Relaxed point defects in GaSbZr2Pt2 (P-4m2)

Each is one defect in a periodic cell, named by the atoms that it adds and removes. Nearby atoms may have rearranged, and its site needn't be the most stable one. Unless it was free, the lattice is the bulk crystal's, which may come from another functional.

One interstitial H atom (Ga2HPt4Sb2Zr4), relaxed in r2SCAN with the lattice free:
13
Lattice="-4.4822 -4.4753 -0.0027 0.0039 -4.4753 6.2763 -0.0078 17.9013 -12.5526" pbc="T T T"
Pt -2.253 8.95 -7.801
H -1.981 8.95 -6.124
Pt -4.463 6.714 -4.754
Sb -2.222 2.274 -3.151
Zr -4.482 4.474 -3.151
Sb -2.222 6.674 -3.151
Zr -2.226 -2.19 0.008
Ga -4.373 -0.001 0.038
Ga -0.038 -0.001 0.007
Zr -2.226 2.188 0.008
Pt -4.459 -2.24 1.522
Zr -4.454 -4.476 3.107
Pt -2.229 -4.476 4.708
